Relaxed structures: Pnma IrSi(010) on P3221 SiO2(10-10)

3 cells of IrSi(010) on 4 of SiO2(10-10), with [100] along [0001]; the film is strained by +4.1% and −2.6% in the plane and −0.6% along its normal. The learned potential PET-MAD placed the film on the substrate, for up to three pairs of terminations. DFT then relaxed up to 6 Å on each side of the interface, with the rest of the substrate held and the rest of the film rigid, and the same atoms of each slab alone.

The interface (48 Ir, 120 O and 108 Si atoms), relaxed in r2SCAN+rVV10:
276
Lattice="0 5.3827 0 -19.496 0 0 0 0 48" pbc="T T F"
O -15.023 4.505 7.134
O -10.149 4.505 7.134
O -5.275 4.505 7.134
O -0.401 4.505 7.134
Si -14.653 3.753 8.385
Si -9.779 3.753 8.385
Si -4.905 3.753 8.385
Si -0.031 3.753 8.385
O -15.361 2.419 8.927
O -10.487 2.419 8.927
O -5.613 2.419 8.927
O -0.739 2.419 8.927
O -18.421 4.196 9.481
O -13.547 4.196 9.481
O -8.673 4.196 9.481
O -3.799 4.196 9.481
O -17.368 1.178 10.071
O -12.494 1.178 10.071
O -7.62 1.178 10.071
O -2.746 1.178 10.071
Si -15.901 1.794 10.317
Si -11.027 1.794 10.317
Si -6.153 1.794 10.317
Si -1.279 1.794 10.317
Si -18.336 5.38 10.593
Si -13.462 5.38 10.593
Si -8.588 5.38 10.593
Si -3.714 5.38 10.593
O -14.941 0.599 10.823
O -10.067 0.599 10.823
O -5.193 0.599 10.823
O -0.319 0.599 10.823
O -15.934 2.972 11.419
O -11.06 2.972 11.419
O -6.186 2.972 11.419
O -1.312 2.972 11.419
O -17.8 4.76 11.976
O -12.926 4.76 11.976
O -8.052 4.76 11.976
O -3.178 4.76 11.976
Si -16.877 3.579 12.579
Si -12.003 3.579 12.579
Si -7.129 3.579 12.579
Si -2.255 3.579 12.579
O -17.82 2.396 13.144
O -12.946 2.396 13.144
O -8.072 2.396 13.144
O -3.198 2.396 13.144
O -15.952 4.193 13.744
O -11.078 4.193 13.744
O -6.204 4.193 13.744
O -1.33 4.193 13.744
O -14.967 1.19 14.312
O -10.093 1.19 14.312
O -5.219 1.19 14.312
O -0.345 1.19 14.312
Si -18.364 1.794 14.538
Si -13.49 1.794 14.538
Si -8.616 1.794 14.538
Si -3.742 1.794 14.538
Si -15.927 0 14.838
Si -11.053 0 14.838
Si -6.179 0 14.838
Si -1.305 0 14.838
O -17.404 0.604 15.064
O -12.53 0.604 15.064
O -7.656 0.604 15.064
O -2.782 0.604 15.064
O -18.389 2.984 15.633
O -13.515 2.984 15.633
O -8.641 2.984 15.633
O -3.767 2.984 15.633
O -15.384 4.779 16.231
O -10.51 4.779 16.231
O -5.636 4.779 16.231
O -0.762 4.779 16.231
Si -19.323 3.588 16.799
Si -14.449 3.588 16.799
Si -9.575 3.588 16.799
Si -4.701 3.588 16.799
O -15.384 2.398 17.367
O -10.51 2.398 17.367
O -5.636 2.398 17.367
O -0.762 2.398 17.367
O -18.389 4.193 17.965
O -13.515 4.193 17.965
O -8.641 4.193 17.965
O -3.767 4.193 17.965
O -17.404 1.19 18.534
O -12.53 1.19 18.534
O -7.656 1.19 18.534
O -2.782 1.19 18.534
Si -15.927 1.794 18.759
Si -11.053 1.794 18.759
Si -6.179 1.794 18.759
Si -1.305 1.794 18.759
Si -18.364 0 19.059
Si -13.49 0 19.059
Si -8.616 0 19.059
Si -3.742 0 19.059
O -14.967 0.604 19.285
O -10.093 0.604 19.285
O -5.219 0.604 19.285
O -0.345 0.604 19.285
O -15.952 2.984 19.854
O -11.078 2.984 19.854
O -6.204 2.984 19.854
O -1.33 2.984 19.854
O -17.821 4.779 20.452
O -12.947 4.779 20.452
O -8.073 4.779 20.452
O -3.199 4.779 20.452
Si -16.886 3.588 21.02
Si -12.012 3.588 21.02
Si -7.138 3.588 21.02
Si -2.264 3.588 21.02
O -17.821 2.398 21.588
O -12.947 2.398 21.588
O -8.073 2.398 21.588
O -3.199 2.398 21.588
O -15.952 4.193 22.186
O -11.078 4.193 22.186
O -6.204 4.193 22.186
O -1.33 4.193 22.186
O -14.967 1.19 22.755
O -10.093 1.19 22.755
O -5.219 1.19 22.755
O -0.345 1.19 22.755
Si -18.364 1.794 22.98
Si -13.49 1.794 22.98
Si -8.616 1.794 22.98
Si -3.742 1.794 22.98
Si -6.199 0.022 23.241
Si -15.911 0.008 23.269
Si -11.036 5.379 23.295
Si -1.301 5.37 23.29
O -17.398 0.598 23.486
O -12.517 0.603 23.5
O -7.679 0.581 23.476
O -2.774 0.61 23.517
O -8.629 2.965 24.113
O -3.736 2.989 24.067
O -18.483 2.89 24.17
O -13.593 2.905 24.162
O -5.596 4.82 24.599
O -15.248 4.901 24.639
O -0.812 4.682 24.682
O -10.437 4.798 24.679
Si -4.864 3.496 25.094
O -5.934 2.296 25.314
Si -0.025 3.404 25.298
Si -14.482 3.644 25.299
Si -9.573 3.575 25.288
O -1.002 2.174 25.794
O -10.578 2.396 25.769
O -15.773 2.77 25.807
O -4.249 3.862 26.522
O -13.491 4.06 26.524
O -17.174 0.614 26.608
O -18.723 3.883 26.624
O -8.78 4.004 26.634
O -7.05 0.333 26.675
Si -6.117 1.627 26.774
O -14.474 0.922 26.875
Si -15.91 1.598 26.894
O -2.364 0.048 27.022
Si -1.415 1.35 27.131
O -11.943 0.841 27.291
O -4.679 1.113 27.308
Si -10.866 2.038 27.316
Si -18.199 5.126 27.523
Si -3.889 5.072 27.531
Si -13.323 5.372 27.534
Si -7.558 4.471 27.621
O -6.71 2.9 27.677
O -0.039 0.728 27.843
O -9.507 1.531 28.055
O -11.253 3.44 28.084
O -2.189 2.325 28.18
O -16.168 2.139 28.404
Si -8.894 1.431 29.57
Si -11.473 4.048 29.61
Si -4.806 4.404 29.63
Si -15.377 1.713 29.784
Si -2.189 1.907 29.795
Ir -6.597 2.527 29.833
Si -17.794 4.435 29.757
Ir -13.66 5.195 29.862
Ir -7.215 5.164 29.852
Ir -0.58 0.109 30.037
Ir -13.155 2.48 30.131
Ir -19.451 2.795 30.206
Ir -9.914 5.173 31.056
Si -5.557 0.938 31.191
Si -8.186 3.51 31.196
Ir -3.312 0.128 31.336
Si -12.068 0.78 31.289
Ir -10.365 2.493 31.253
Ir -3.874 2.789 31.259
Si -1.66 3.801 31.334
Ir -16.279 0.051 31.367
Si -18.472 1.021 31.388
Si -14.631 3.651 31.406
Ir -16.839 2.756 31.496
Ir -6.547 2.619 32.731
Ir -7.129 5.298 32.834
Ir -0.627 0.027 32.886
Si -8.864 1.574 32.866
Si -2.364 1.746 32.919
Si -11.255 4.296 32.873
Si -4.849 4.374 32.862
Ir -13.613 5.31 32.929
Si -15.284 1.671 32.975
Ir -13.009 2.608 32.984
Ir -0.079 2.71 32.982
Si -17.849 4.405 32.966
Si -5.654 0.979 34.443
Si -8.032 3.599 34.416
Si -12.047 0.913 34.486
Si -18.599 0.992 34.509
Ir -10.335 2.609 34.489
Ir -16.857 2.678 34.533
Ir -3.901 2.681 34.504
Si -14.56 3.663 34.5
Si -1.612 3.7 34.51
Ir -9.767 5.297 34.519
Ir -16.297 5.365 34.516
Ir -3.34 5.381 34.474
Si -15.355 1.672 36.074
Si -8.856 1.672 36.074
Si -2.357 1.672 36.074
Ir -13.07 2.696 36.073
Ir -6.572 2.696 36.073
Ir -0.073 2.696 36.073
Si -17.793 4.36 36.072
Si -11.295 4.36 36.072
Si -4.796 4.36 36.072
Ir -13.6 5.376 36.072
Ir -7.102 5.376 36.072
Ir -0.603 5.376 36.072
Ir -16.887 2.662 37.635
Ir -10.388 2.662 37.635
Ir -3.889 2.662 37.635
Ir -16.275 5.354 37.636
Ir -9.776 5.354 37.636
Ir -3.277 5.354 37.636
Si -18.659 1 37.693
Si -12.161 1 37.693
Si -5.662 1 37.693
Si -14.508 3.688 37.699
Si -8.009 3.688 37.699
Si -1.51 3.688 37.699
Si -17.86 4.363 39.246
Si -11.362 4.363 39.246
Si -4.863 4.363 39.246
Si -15.304 1.673 39.252
Si -8.806 1.673 39.252
Si -2.307 1.673 39.252
Ir -13.101 2.677 39.444
Ir -6.603 2.677 39.444
Ir -0.104 2.677 39.444
Ir -13.566 5.369 39.436
Ir -7.067 5.369 39.436
Ir -0.569 5.369 39.436
Ir -16.295 0.027 40.589
Ir -9.796 0.027 40.589
Ir -3.298 0.027 40.589
Ir -16.871 2.717 40.59
Ir -10.372 2.717 40.59
Ir -3.874 2.717 40.59
Si -18.424 0.965 40.829
Si -11.925 0.965 40.829
Si -5.427 0.965 40.829
Si -14.74 3.659 40.834
Si -8.242 3.659 40.834
Si -1.743 3.659 40.834

The strained slab of Pnma IrSi(010) alone (48 Ir and 48 Si atoms), relaxed in r2SCAN+rVV10:
96
Lattice="0 5.3827 0 -19.496 0 0 0 0 25.6" pbc="T T F"
Si -15.183 1.69 7.276
Si -8.684 1.69 7.276
Si -2.185 1.69 7.276
Si -17.976 4.381 7.275
Si -11.477 4.381 7.275
Si -4.979 4.381 7.275
Ir -13.053 2.616 7.492
Ir -6.554 2.616 7.492
Ir -0.055 2.616 7.492
Ir -13.607 5.308 7.494
Ir -7.108 5.308 7.494
Ir -0.609 5.308 7.494
Ir -16.821 2.666 8.661
Ir -10.322 2.666 8.661
Ir -3.823 2.666 8.661
Ir -16.338 5.356 8.657
Ir -9.84 5.356 8.657
Ir -3.341 5.356 8.657
Si -18.553 0.977 8.853
Si -12.054 0.977 8.853
Si -5.556 0.977 8.853
Si -14.605 3.668 8.853
Si -8.106 3.668 8.853
Si -1.608 3.668 8.853
Si -15.395 1.674 10.405
Si -8.897 1.674 10.405
Si -2.398 1.674 10.405
Si -17.762 4.368 10.406
Si -11.263 4.368 10.406
Si -4.764 4.368 10.406
Ir -13.015 2.682 10.454
Ir -6.517 2.682 10.454
Ir -0.018 2.682 10.454
Ir -13.644 5.373 10.455
Ir -7.145 5.373 10.455
Ir -0.646 5.373 10.455
Si -18.589 0.973 12.014
Si -12.09 0.973 12.014
Si -5.592 0.973 12.014
Si -14.574 3.664 12.008
Si -8.075 3.664 12.008
Si -1.576 3.664 12.008
Ir -16.855 2.665 12.059
Ir -10.356 2.665 12.059
Ir -3.857 2.665 12.059
Ir -16.305 5.358 12.059
Ir -9.806 5.358 12.059
Ir -3.307 5.358 12.059
Ir -13.6 0.009 13.612
Ir -7.102 0.009 13.612
Ir -0.603 0.009 13.612
Si -15.355 1.688 13.614
Si -8.856 1.688 13.614
Si -2.357 1.688 13.614
Ir -13.07 2.712 13.613
Ir -6.572 2.712 13.613
Ir -0.073 2.712 13.613
Si -17.793 4.376 13.612
Si -11.295 4.376 13.612
Si -4.796 4.376 13.612
Si -18.659 1.016 15.232
Si -12.161 1.016 15.232
Si -5.662 1.016 15.232
Ir -16.887 2.678 15.175
Ir -10.388 2.678 15.175
Ir -3.889 2.678 15.175
Si -14.508 3.704 15.239
Si -8.009 3.704 15.239
Si -1.51 3.704 15.239
Ir -16.275 5.37 15.175
Ir -9.776 5.37 15.175
Ir -3.277 5.37 15.175
Si -15.304 1.689 16.791
Si -8.806 1.689 16.791
Si -2.307 1.689 16.791
Si -17.86 4.379 16.785
Si -11.362 4.379 16.785
Si -4.863 4.379 16.785
Ir -13.566 0.003 16.976
Ir -7.067 0.003 16.976
Ir -0.569 0.003 16.976
Ir -13.101 2.693 16.984
Ir -6.603 2.693 16.984
Ir -0.104 2.693 16.984
Ir -16.295 0.043 18.129
Ir -9.796 0.043 18.129
Ir -3.298 0.043 18.129
Ir -16.871 2.733 18.13
Ir -10.372 2.733 18.13
Ir -3.874 2.733 18.13
Si -18.424 0.981 18.369
Si -11.925 0.981 18.369
Si -5.427 0.981 18.369
Si -14.74 3.675 18.374
Si -8.242 3.675 18.374
Si -1.743 3.675 18.374

The interface (48 Ir, 120 O and 108 Si atoms), relaxed in r2SCAN+rVV10:
276
Lattice="0 5.3827 0 -19.496 0 0 0 0 48" pbc="T T F"
O -18.512 3.945 7.454
O -13.638 3.945 7.454
O -8.764 3.945 7.454
O -3.89 3.945 7.454
O -16.743 0.761 7.693
O -11.87 0.761 7.693
O -6.995 0.761 7.693
O -2.122 0.761 7.693
Si -18.028 5.165 8.243
Si -13.154 5.165 8.243
Si -8.28 5.165 8.243
Si -3.406 5.165 8.243
O -19.09 1.032 8.55
O -14.216 1.032 8.55
O -9.342 1.032 8.55
O -4.468 1.032 8.55
Si -15.658 1.584 8.461
Si -10.784 1.584 8.461
Si -5.91 1.584 8.461
Si -1.036 1.584 8.461
O -15.938 2.802 9.406
O -11.064 2.802 9.406
O -6.19 2.802 9.406
O -1.316 2.802 9.406
O -17.526 4.863 9.808
O -12.652 4.863 9.808
O -7.778 4.863 9.808
O -2.904 4.863 9.808
Si -16.86 3.586 10.503
Si -11.986 3.586 10.503
Si -7.112 3.586 10.503
Si -2.238 3.586 10.503
O -17.87 2.469 11.078
O -12.996 2.469 11.078
O -8.122 2.469 11.078
O -3.248 2.469 11.078
O -15.924 4.16 11.689
O -11.05 4.16 11.689
O -6.176 4.16 11.689
O -1.302 4.16 11.689
O -14.964 1.18 12.212
O -10.09 1.18 12.212
O -5.216 1.18 12.212
O -0.342 1.18 12.212
Si -18.367 1.802 12.457
Si -13.493 1.802 12.457
Si -8.619 1.802 12.457
Si -3.745 1.802 12.457
Si -15.927 0 12.758
Si -11.053 0 12.758
Si -6.179 0 12.758
Si -1.305 0 12.758
O -17.404 0.604 12.984
O -12.53 0.604 12.984
O -7.656 0.604 12.984
O -2.782 0.604 12.984
O -18.389 2.984 13.553
O -13.515 2.984 13.553
O -8.641 2.984 13.553
O -3.767 2.984 13.553
O -15.384 4.779 14.15
O -10.51 4.779 14.15
O -5.636 4.779 14.15
O -0.762 4.779 14.15
Si -19.323 3.588 14.719
Si -14.449 3.588 14.719
Si -9.575 3.588 14.719
Si -4.701 3.588 14.719
O -15.384 2.398 15.287
O -10.51 2.398 15.287
O -5.636 2.398 15.287
O -0.762 2.398 15.287
O -18.389 4.193 15.885
O -13.515 4.193 15.885
O -8.641 4.193 15.885
O -3.767 4.193 15.885
O -17.404 1.19 16.453
O -12.53 1.19 16.453
O -7.656 1.19 16.453
O -2.782 1.19 16.453
Si -15.927 1.794 16.679
Si -11.053 1.794 16.679
Si -6.179 1.794 16.679
Si -1.305 1.794 16.679
Si -18.364 0 16.979
Si -13.49 0 16.979
Si -8.616 0 16.979
Si -3.742 0 16.979
O -14.967 0.604 17.205
O -10.093 0.604 17.205
O -5.219 0.604 17.205
O -0.345 0.604 17.205
O -15.952 2.984 17.773
O -11.078 2.984 17.773
O -6.204 2.984 17.773
O -1.33 2.984 17.773
O -17.821 4.779 18.372
O -12.947 4.779 18.372
O -8.073 4.779 18.372
O -3.199 4.779 18.372
Si -16.886 3.588 18.94
Si -12.012 3.588 18.94
Si -7.138 3.588 18.94
Si -2.264 3.588 18.94
O -17.821 2.398 19.508
O -12.947 2.398 19.508
O -8.073 2.398 19.508
O -3.199 2.398 19.508
O -15.952 4.193 20.106
O -11.078 4.193 20.106
O -6.204 4.193 20.106
O -1.33 4.193 20.106
O -14.967 1.19 20.674
O -10.093 1.19 20.674
O -5.219 1.19 20.674
O -0.345 1.19 20.674
Si -18.364 1.794 20.9
Si -13.49 1.794 20.9
Si -8.616 1.794 20.9
Si -3.742 1.794 20.9
Si -15.927 0 21.2
Si -11.053 0 21.2
Si -6.179 0 21.2
Si -1.305 0 21.2
O -17.404 0.604 21.426
O -12.53 0.604 21.426
O -7.656 0.604 21.426
O -2.782 0.604 21.426
O -18.389 2.984 21.995
O -13.515 2.984 21.995
O -8.641 2.984 21.995
O -3.767 2.984 21.995
O -15.36 4.79 22.586
O -10.47 4.815 22.59
O -5.641 4.758 22.596
O -0.782 4.787 22.594
Si -19.387 3.546 23.109
Si -14.413 3.629 23.202
Si -4.691 3.577 23.16
Si -9.46 3.704 23.192
O -0.894 2.35 23.547
O -5.536 2.326 23.727
O -15.374 2.584 23.983
O -10.337 2.609 23.968
O -18.405 4.068 24.256
O -13.429 4.302 24.295
O -8.471 4.429 24.254
O -3.784 4.133 24.367
O -12.425 1.314 24.689
O -17.298 1.031 24.827
O -2.805 1.054 24.945
O -7.587 1.446 24.926
Si -1.34 1.711 24.957
Si -6.046 1.843 25.172
Si -11.004 1.874 25.225
Si -13.365 0.163 25.325
Si -15.95 1.806 25.285
Si -18.372 5.306 25.291
Si -8.48 0.19 25.4
O -0.349 0.541 25.393
Si -3.731 5.251 25.525
O -14.835 0.705 25.702
O -9.988 0.691 25.707
O -5.183 0.578 25.753
O -1.342 2.937 26.01
O -5.947 3.099 26.2
O -11.271 2.864 26.474
O -16.292 2.738 26.577
O -18.033 4.615 26.683
O -7.746 5.048 26.745
O -12.613 5.121 26.688
O -3.209 4.481 26.901
Si -2.201 3.227 27.345
Si -17.621 3.247 27.428
Si -6.774 3.896 27.351
O -18.568 1.914 27.512
Si -12.221 3.746 27.452
O -13.724 3.017 27.709
O -3.013 1.834 27.767
O -7.936 2.863 27.97
Si -3.39 0.989 29.161
Si -0.843 3.412 29.27
Ir -5.378 4.21 29.303
Si -13.755 3.032 29.363
Si -16.454 0.412 29.481
Ir -18.62 1.491 29.518
Si -7.464 2.976 29.537
Si -9.907 0.435 29.585
Ir -17.997 4.109 29.633
Ir -11.478 4.052 29.64
Ir -12.051 1.365 29.735
Ir -5.66 1.412 29.724
Ir -14.862 1.409 30.839
Ir -15.316 4.093 30.827
Ir -2.495 4.438 30.809
Ir -1.867 1.726 30.905
Si -4.146 2.674 30.928
Si -0.21 5.269 30.901
Si -17.087 2.465 30.999
Si -13.122 5.071 30.961
Si -6.672 5.074 31.008
Ir -8.337 1.423 31.104
Si -10.59 2.435 31.12
Ir -8.903 4.124 31.144
Si -3.351 0.587 32.525
Ir -18.716 1.529 32.48
Si -0.959 3.289 32.513
Si -16.37 0.464 32.558
Ir -5.629 1.511 32.601
Si -13.948 3.175 32.58
Ir -18.154 4.213 32.583
Ir -5.063 4.226 32.578
Si -9.934 0.474 32.672
Ir -12.228 1.453 32.657
Si -7.339 3.174 32.672
Ir -11.621 4.148 32.653
Si -17.198 2.477 34.127
Ir -14.897 1.472 34.17
Ir -8.355 1.481 34.212
Ir -1.87 1.535 34.171
Si -10.662 2.488 34.189
Si -4.14 2.521 34.167
Ir -15.462 4.163 34.2
Ir -8.925 4.173 34.2
Ir -2.415 4.228 34.177
Si -13.181 5.155 34.183
Si -6.608 5.196 34.176
Si -0.136 5.22 34.167
Si -16.378 0.516 35.764
Si -9.879 0.516 35.764
Si -3.38 0.516 35.764
Ir -18.662 1.54 35.763
Ir -12.163 1.54 35.763
Ir -5.665 1.54 35.763
Si -13.939 3.204 35.762
Si -7.44 3.204 35.762
Si -0.942 3.204 35.762
Ir -18.132 4.22 35.762
Ir -11.633 4.22 35.762
Ir -5.135 4.22 35.762
Ir -14.845 1.506 37.325
Ir -8.347 1.506 37.325
Ir -1.848 1.506 37.325
Ir -15.457 4.198 37.326
Ir -8.959 4.198 37.326
Ir -2.46 4.198 37.326
Si -17.225 2.532 37.389
Si -10.726 2.532 37.389
Si -4.227 2.532 37.389
Si -13.073 5.227 37.383
Si -6.574 5.227 37.383
Si -0.075 5.227 37.383
Si -16.428 0.517 38.942
Si -9.929 0.517 38.942
Si -3.431 0.517 38.942
Si -13.872 3.207 38.935
Si -7.373 3.207 38.935
Si -0.874 3.207 38.935
Ir -18.631 1.521 39.134
Ir -12.132 1.521 39.134
Ir -5.633 1.521 39.134
Ir -18.166 4.213 39.126
Ir -11.667 4.213 39.126
Ir -5.169 4.213 39.126
Ir -14.861 1.561 40.28
Ir -8.363 1.561 40.28
Ir -1.864 1.561 40.28
Ir -15.437 4.253 40.279
Ir -8.939 4.253 40.279
Ir -2.44 4.253 40.279
Si -16.992 2.503 40.524
Si -10.493 2.503 40.524
Si -3.994 2.503 40.524
Si -13.308 5.192 40.519
Si -6.809 5.192 40.519
Si -0.311 5.192 40.519
